Relaxed crystal structures

Tc3CoRu9 (Pm), relaxed in r2SCAN:
{"group": "Pm", "cell": {"a": 8.471, "b": 2.687, "c": 8.791, "beta": 116.78}, "sites": [["Tc", "1a", 0, 0, 0], ["Tc", "1a", 0.1383, 0, 0.5056], ["Tc", "1b", 0.049, 0.5, 0.7403], ["Co", "1a", 0.6071, 0, 0.1342], ["Ru", "1a", 0.3547, 0, 0.8218], ["Ru", "1a", 0.4895, 0, 0.3569], ["Ru", "1a", 0.7326, 0, 0.6946], ["Ru", "1a", 0.8237, 0, 0.4583], ["Ru", "1b", 0.2023, 0.5, 0.2761], ["Ru", "1b", 0.3188, 0.5, 0.0582], ["Ru", "1b", 0.4408, 0.5, 0.5933], ["Ru", "1b", 0.6926, 0.5, 0.9235], ["Ru", "1b", 0.8939, 0.5, 0.2426]]}

Mn3Fe9Rh (P1), relaxed in r2SCAN:
{"group": "P1", "cell": {"a": 2.552, "b": 8.514, "c": 8.609, "alpha": 118.08, "beta": 95.82, "gamma": 95.49}, "sites": [["Mn", "1a", 0, 0, 0], ["Mn", "1a", 0.2086, 0.5313, 0.1524], ["Mn", "1a", 0.6065, 0.7634, 0.074], ["Fe", "1a", 0.0677, 0.8462, 0.3907], ["Fe", "1a", 0.1328, 0.6872, 0.7615], ["Fe", "1a", 0.4077, 0.2286, 0.9167], ["Fe", "1a", 0.4547, 0.0733, 0.3117], ["Fe", "1a", 0.5103, 0.9157, 0.6905], ["Fe", "1a", 0.692, 0.6163, 0.4592], ["Fe", "1a", 0.7615, 0.4507, 0.8382], ["Fe", "1a", 0.7875, 0.2997, 0.2279], ["Fe", "1a", 0.9105, 0.1427, 0.6121], ["Rh", "1a", 0.2889, 0.3804, 0.5367]]}

Fe12Rh (R-3), relaxed in r2SCAN:
{"group": "R-3", "cell": {"a": 14.644, "c": 2.528}, "sites": [["Rh", "3a", 0, 0, 0], ["Fe", "18f", 0.1827, 0.0524, 0.6641], ["Fe", "18f", 0.2308, 0.9237, -0.0019]]}

Tc3Fe9Co (P1), relaxed in r2SCAN:
{"group": "P1", "cell": {"a": 2.52, "b": 8.667, "c": 8.638, "alpha": 119.44, "beta": 95.11, "gamma": 96.37}, "sites": [["Tc", "1a", 0, 0, 0], ["Tc", "1a", 0.245, 0.5187, 0.1532], ["Tc", "1a", 0.6225, 0.7589, 0.0759], ["Fe", "1a", 0.0843, 0.8395, 0.3891], ["Fe", "1a", 0.1635, 0.6781, 0.7625], ["Fe", "1a", 0.4152, 0.2202, 0.912], ["Fe", "1a", 0.4572, 0.0729, 0.3162], ["Fe", "1a", 0.5434, 0.911, 0.6865], ["Fe", "1a", 0.6942, 0.6053, 0.4662], ["Fe", "1a", 0.7776, 0.4473, 0.8358], ["Fe", "1a", 0.8307, 0.299, 0.2417], ["Fe", "1a", 0.9339, 0.1449, 0.6122], ["Co", "1a", 0.3109, 0.3756, 0.5396]]}

Mn3CoRu9 (P1), relaxed in r2SCAN:
{"group": "P1", "cell": {"a": 2.682, "b": 8.439, "c": 9.339, "alpha": 119.02, "beta": 106.5, "gamma": 90.17}, "sites": [["Mn", "1a", 0, 0, 0], ["Mn", "1a", 0.16, 0.5282, 0.1623], ["Mn", "1a", 0.6165, 0.764, 0.0797], ["Ru", "1a", -0.0965, 0.8278, 0.3989], ["Ru", "1a", 0.2589, 0.6879, 0.7519], ["Ru", "1a", 0.4361, 0.2372, 0.9323], ["Ru", "1a", 0.3439, 0.0549, 0.3171], ["Ru", "1a", 0.697, 0.9505, 0.6906], ["Ru", "1a", 0.4819, 0.6104, 0.4709], ["Ru", "1a", 0.8693, 0.4602, 0.8483], ["Ru", "1a", 0.7689, 0.3004, 0.2575], ["Ru", "1a", 1.1289, 0.176, 0.6104], ["Co", "1a", 0.567, 0.3827, 0.5416]]}

TcFe12 (R-3), relaxed in r2SCAN:
{"group": "R-3", "cell": {"a": 14.697, "c": 2.492}, "sites": [["Tc", "3a", 0, 0, 0], ["Fe", "18f", 0.1831, 0.0525, 0.6626], ["Fe", "18f", 0.2309, 0.9236, 0.001]]}
